Relaxed structures from a DFT study of an adatom of K on free-standing monolayer GaS

They can include metastable forms and reference structures, such as a clean host or a free molecule. Learned potentials proposed many of the starting structures, and made any amorphous part.

A slab (Ga72KS72, charge +1), relaxed in rev-vdW-DF2:
145
Lattice="21.6599 0 0 -10.83 18.7581 0 0 0 21" pbc="T T F"
S 0.009 2.088 6.93
S 18.042 2.089 6.929
S -1.805 5.224 6.936
S -9.013 17.709 6.937
S 5.403 17.709 6.936
S 9.026 17.706 6.929
S 3.616 2.085 6.954
S 7.222 2.084 6.958
S 10.828 2.085 6.958
S 14.433 2.086 6.951
S 1.809 5.215 6.953
S 5.417 5.212 6.959
S 9.024 5.211 6.959
S 12.632 5.212 6.958
S 16.241 5.216 6.952
S -3.612 8.341 6.955
S 0.001 8.341 6.956
S 3.611 8.338 6.958
S 7.22 8.336 6.959
S 10.829 8.337 6.959
S 14.438 8.338 6.958
S -5.415 11.463 6.959
S -1.805 11.465 6.958
S 1.805 11.463 6.958
S 5.414 11.461 6.958
S 9.025 11.46 6.959
S 12.636 11.461 6.958
S -7.217 14.586 6.956
S -3.609 14.589 6.958
S -0.001 14.589 6.958
S 3.607 14.586 6.956
S 7.217 14.584 6.953
S 10.832 14.583 6.953
S -5.411 17.715 6.957
S -1.805 17.716 6.959
S 1.8 17.715 6.955
Ga 3.617 -0.002 8.037
Ga 7.223 0.001 8.05
Ga 10.826 0.001 8.049
Ga 14.433 -0.001 8.035
Ga -1.804 3.134 7.988
Ga 1.813 3.131 8.027
Ga 5.423 3.129 8.047
Ga 12.627 3.13 8.046
Ga 16.236 3.131 8.025
Ga -3.613 6.259 8.035
Ga 0.002 6.259 8.036
Ga 3.617 6.258 8.047
Ga 14.433 6.257 8.046
Ga -5.418 9.381 8.049
Ga -1.805 9.383 8.047
Ga 1.808 9.381 8.049
Ga -7.219 12.502 8.05
Ga 3.609 12.502 8.049
Ga 7.219 12.497 8.047
Ga 10.831 12.496 8.047
Ga -9.021 15.626 8.036
Ga -5.412 15.629 8.047
Ga 1.801 15.63 8.047
Ga 5.41 15.626 8.037
Ga 9.024 15.622 8.026
Ga -10.823 18.753 7.988
Ga 7.213 18.754 7.987
Ga 9.025 3.129 8.05
Ga 7.223 6.254 8.051
Ga 10.827 6.254 8.05
Ga 5.417 9.378 8.05
Ga 9.025 9.375 8.051
Ga 12.633 9.378 8.05
Ga -3.61 12.505 8.05
Ga 0 12.505 8.05
Ga -1.805 15.631 8.05
Ga -1.805 3.154 10.441
Ga -10.806 18.745 10.442
Ga 7.197 18.744 10.441
Ga 3.621 0.002 10.498
Ga 7.224 0.002 10.51
Ga 10.827 0.001 10.509
Ga 14.429 0.002 10.496
Ga 1.844 3.149 10.489
Ga 5.428 3.132 10.508
Ga 9.025 3.13 10.511
Ga 12.621 3.132 10.507
Ga 16.202 3.151 10.486
Ga 0.006 6.261 10.497
Ga 3.621 6.261 10.508
Ga 7.223 6.255 10.511
Ga 10.825 6.255 10.51
Ga 14.427 6.261 10.507
Ga 18.042 6.261 10.496
Ga -5.418 9.381 10.509
Ga -1.805 9.382 10.506
Ga 1.808 9.381 10.509
Ga 5.418 9.377 10.511
Ga 9.024 9.375 10.511
Ga 12.632 9.377 10.51
Ga -7.22 12.501 10.51
Ga -3.61 12.505 10.511
Ga 0 12.506 10.51
Ga 3.61 12.501 10.509
Ga 7.219 12.491 10.508
Ga 10.831 12.491 10.507
Ga -9.02 15.621 10.496
Ga -5.412 15.63 10.507
Ga -1.805 15.631 10.511
Ga 1.802 15.63 10.507
Ga 5.411 15.622 10.497
Ga 9.025 15.585 10.487
S -0.009 2.079 11.548
S 18.055 2.08 11.544
S 9.025 17.725 11.547
S 3.61 2.084 11.599
S 7.221 2.085 11.606
S 10.829 2.085 11.606
S 14.438 2.084 11.598
S -1.806 5.199 11.585
S 1.804 5.211 11.599
S 5.415 5.211 11.605
S 9.025 5.211 11.607
S 12.633 5.212 11.605
S 16.243 5.212 11.598
S -3.61 8.332 11.6
S -0.001 8.332 11.6
S 3.611 8.337 11.606
S 7.22 8.337 11.607
S 10.829 8.337 11.607
S 14.439 8.337 11.605
S -5.415 11.463 11.605
S -1.805 11.461 11.604
S 1.806 11.463 11.605
S 5.415 11.462 11.606
S 9.025 11.462 11.605
S 12.635 11.462 11.606
S -7.224 14.592 11.6
S -3.611 14.59 11.605
S 0.002 14.59 11.604
S 3.614 14.592 11.6
S 7.22 14.589 11.598
S 10.831 14.589 11.598
S -9.035 17.721 11.585
S -5.419 17.718 11.6
S -1.805 17.716 11.605
S 1.809 17.718 11.6
S 5.426 17.723 11.585
K 19.818 1.054 14.071

A slab (Ga72KS72, net moment 1 μB), relaxed in rev-vdW-DF2:
145
Lattice="21.6599 0 0 -10.83 18.7581 0 0 0 21" pbc="T T F"
S 0 2.105 7
S 3.615 2.094 7.02
S 7.223 2.087 7.031
S 10.83 2.085 7.033
S 14.436 2.087 7.031
S 18.044 2.094 7.02
S -1.807 5.218 7.028
S 1.807 5.218 7.028
S 5.416 5.213 7.032
S 9.025 5.21 7.033
S 12.634 5.21 7.033
S 16.243 5.213 7.031
S -3.609 8.338 7.032
S 0 8.34 7.031
S 3.609 8.338 7.032
S 7.218 8.334 7.032
S 10.83 8.333 7.031
S 14.441 8.334 7.031
S -5.41 11.458 7.028
S -1.803 11.462 7.031
S 1.803 11.462 7.031
S 5.409 11.458 7.028
S 9.019 11.454 7.02
S 12.64 11.454 7.02
S -7.202 14.579 7
S -3.603 14.587 7.028
S 0 14.589 7.032
S 3.603 14.587 7.028
S 7.202 14.579 7
S 10.83 14.576 6.99
S -9.014 17.723 6.99
S -5.404 17.716 7.02
S -1.802 17.716 7.031
S 1.802 17.716 7.031
S 5.404 17.716 7.02
S 9.013 17.723 6.989
Ga 0 0.011 8.043
Ga -9.016 15.626 8.043
Ga 9.015 15.627 8.043
Ga 3.621 0.007 8.09
Ga 7.228 0.004 8.12
Ga 10.83 0.003 8.125
Ga 14.432 0.004 8.119
Ga 18.039 0.007 8.09
Ga -1.808 3.134 8.106
Ga 1.808 3.134 8.106
Ga 5.422 3.132 8.12
Ga 9.028 3.128 8.125
Ga 12.632 3.128 8.125
Ga 16.238 3.132 8.119
Ga 10.83 6.249 8.125
Ga -3.613 6.256 8.123
Ga 0 6.258 8.12
Ga 3.612 6.256 8.123
Ga 7.222 6.252 8.125
Ga 14.438 6.252 8.125
Ga -5.414 9.375 8.123
Ga -1.804 9.38 8.124
Ga 1.804 9.38 8.124
Ga 5.413 9.375 8.123
Ga 9.024 9.37 8.12
Ga 12.636 9.37 8.12
Ga -7.215 12.499 8.105
Ga -3.606 12.503 8.12
Ga 0 12.504 8.124
Ga 3.605 12.503 8.12
Ga 7.215 12.499 8.106
Ga 10.83 12.492 8.09
Ga -5.407 15.63 8.105
Ga -1.801 15.632 8.123
Ga 1.801 15.633 8.123
Ga 5.407 15.63 8.105
Ga 0 0.031 10.499
Ga -8.998 15.616 10.499
Ga 8.997 15.616 10.499
Ga 3.657 0.028 10.555
Ga 7.235 0.005 10.583
Ga 10.83 0.003 10.588
Ga 14.425 0.005 10.583
Ga 18.003 0.028 10.555
Ga -1.812 3.136 10.57
Ga 1.812 3.135 10.57
Ga 5.426 3.137 10.584
Ga 9.029 3.129 10.587
Ga 12.631 3.129 10.587
Ga 16.233 3.137 10.583
Ga 10.83 6.248 10.587
Ga -3.613 6.255 10.586
Ga 0 6.256 10.582
Ga 3.613 6.255 10.586
Ga 7.222 6.252 10.588
Ga 14.438 6.252 10.588
Ga -5.414 9.375 10.586
Ga -1.805 9.379 10.587
Ga 1.804 9.379 10.587
Ga 5.414 9.375 10.586
Ga 9.022 9.364 10.583
Ga 12.638 9.364 10.583
Ga -7.216 12.495 10.57
Ga -3.607 12.504 10.582
Ga 0 12.505 10.587
Ga 3.607 12.504 10.582
Ga 7.215 12.495 10.57
Ga 10.83 12.451 10.555
Ga -5.404 15.633 10.57
Ga -1.801 15.633 10.586
Ga 1.801 15.633 10.585
Ga 5.403 15.633 10.57
S 10.83 14.594 11.603
S -9.029 17.714 11.604
S 9.029 17.714 11.604
S 0 2.071 11.656
S 3.611 2.087 11.672
S 7.221 2.085 11.68
S 10.83 2.085 11.683
S 14.438 2.085 11.679
S 18.048 2.087 11.671
S -1.805 5.207 11.675
S 1.804 5.207 11.675
S 5.415 5.213 11.683
S 9.025 5.211 11.683
S 12.634 5.21 11.683
S 16.244 5.212 11.683
S -3.61 8.337 11.681
S 0 8.336 11.68
S 3.609 8.337 11.681
S 7.218 8.336 11.683
S 10.83 8.335 11.68
S 14.441 8.336 11.683
S -5.418 11.466 11.675
S -1.806 11.464 11.68
S 1.806 11.464 11.68
S 5.418 11.466 11.675
S 9.023 11.461 11.672
S 12.637 11.461 11.671
S -7.231 14.596 11.655
S -3.613 14.591 11.675
S 0 14.589 11.681
S 3.613 14.591 11.675
S 7.231 14.596 11.655
S -5.412 17.716 11.672
S -1.803 17.715 11.683
S 1.803 17.716 11.682
S 5.411 17.716 11.671
K 10.833 16.672 14.011

A slab (Ga72KS72, charge -1), relaxed in rev-vdW-DF2:
145
Lattice="21.6599 0 0 -10.83 18.7581 0 0 0 21" pbc="T T F"
S -8.84 17.61 6.977
S 0.002 2.099 7.202
S 3.61 2.081 7.227
S 7.228 2.086 7.225
S 10.837 2.085 7.243
S -1.807 5.212 7.239
S 5.413 5.211 7.238
S 9.026 5.213 7.239
S 12.639 5.209 7.249
S 3.61 8.34 7.243
S 7.218 8.338 7.243
S 10.829 8.335 7.239
S 14.443 8.331 7.243
S -5.395 11.441 7.225
S -1.792 11.453 7.245
S 1.81 11.46 7.25
S 5.412 11.461 7.243
S 9.024 11.465 7.237
S 12.638 11.456 7.225
S -7.18 14.544 7.204
S -3.582 14.573 7.224
S 0.015 14.583 7.244
S 10.833 14.592 7.227
S -5.354 17.704 7.204
S -1.775 17.71 7.225
S 5.409 17.715 7.236
S 9.013 17.707 7.202
S 14.447 2.081 7.271
S 18.055 2.081 7.31
S 1.802 5.223 7.259
S 16.251 5.205 7.271
S -3.604 8.326 7.256
S 0.004 8.332 7.262
S 3.615 14.588 7.261
S 7.208 14.586 7.258
S 1.817 17.716 7.255
Ga 1.775 3.103 8.309
Ga 5.406 3.114 8.316
Ga 9.024 3.124 8.325
Ga 12.64 3.122 8.342
Ga -3.583 6.235 8.35
Ga -0.025 6.233 8.347
Ga 7.215 6.25 8.328
Ga 3.606 6.253 8.335
Ga 10.831 6.253 8.331
Ga 14.446 6.251 8.342
Ga -5.407 9.371 8.332
Ga -1.802 9.371 8.342
Ga 1.807 9.376 8.342
Ga 5.411 9.381 8.335
Ga 9.026 9.385 8.328
Ga 12.637 9.382 8.325
Ga -7.202 12.486 8.311
Ga -3.602 12.497 8.324
Ga 0.006 12.501 8.337
Ga 3.614 12.505 8.342
Ga 7.218 12.509 8.334
Ga 10.837 12.52 8.316
Ga -5.397 15.621 8.3
Ga -1.793 15.629 8.324
Ga 1.813 15.633 8.342
Ga -8.979 15.653 8.265
Ga 5.419 15.662 8.346
Ga 9.029 15.669 8.309
Ga -10.602 18.626 8.267
Ga -7.214 18.709 8.265
Ga 3.638 18.743 8.349
Ga -3.584 18.752 8.311
Ga 0.011 18.755 8.332
Ga -1.765 3.07 8.388
Ga 16.252 3.122 8.373
Ga 7.284 18.748 8.384
Ga 20.693 0.56 10.286
Ga -9.018 15.712 10.738
Ga -7.284 18.713 10.738
Ga 17.965 -0.001 10.833
Ga 1.788 3.124 10.774
Ga 5.403 3.115 10.774
Ga 9.013 3.124 10.784
Ga 12.621 3.126 10.8
Ga 16.215 3.143 10.83
Ga -1.846 3.206 10.837
Ga -3.608 6.278 10.814
Ga -0.019 6.256 10.814
Ga 3.606 6.263 10.791
Ga 7.212 6.25 10.788
Ga 10.824 6.256 10.79
Ga 14.433 6.265 10.8
Ga -5.42 9.394 10.789
Ga -1.807 9.386 10.802
Ga 1.807 9.383 10.8
Ga 5.409 9.382 10.794
Ga 9.023 9.388 10.788
Ga 12.631 9.391 10.784
Ga -7.213 12.507 10.765
Ga -3.612 12.508 10.784
Ga -0.001 12.506 10.797
Ga 3.608 12.502 10.8
Ga 7.21 12.504 10.791
Ga 10.834 12.522 10.774
Ga -5.419 15.634 10.761
Ga -1.809 15.632 10.784
Ga 1.798 15.63 10.801
Ga 5.403 15.648 10.814
Ga 9.017 15.648 10.774
Ga 3.59 18.743 10.813
Ga -3.607 18.752 10.765
Ga -0.014 18.755 10.789
S 3.602 2.058 11.835
S -7.221 14.58 11.825
S 10.849 14.611 11.835
S -8.975 17.688 11.849
S -5.406 17.722 11.825
S 7.212 2.079 11.869
S 10.812 2.084 11.884
S 14.407 2.082 11.904
S 18.007 2.11 11.923
S -0.004 2.204 11.933
S 1.815 5.225 11.876
S 5.411 5.203 11.875
S 9.019 5.211 11.878
S 12.624 5.217 11.888
S 16.23 5.24 11.904
S 3.614 8.343 11.894
S 7.22 8.337 11.879
S 10.827 8.342 11.879
S -3.625 8.369 11.895
S 0.003 8.354 11.894
S 14.431 8.353 11.884
S -5.417 11.471 11.879
S -1.808 11.473 11.888
S 1.802 11.466 11.893
S 5.412 11.457 11.893
S 9.03 11.471 11.876
S 12.636 11.473 11.869
S -3.613 14.592 11.868
S -0.01 14.588 11.887
S 3.597 14.579 11.893
S 7.211 14.574 11.876
S -1.812 17.714 11.878
S 1.77 17.712 11.895
S 8.919 17.659 11.932
S -1.83 5.308 11.975
S 5.321 17.69 11.973
K -10.756 18.712 14.023
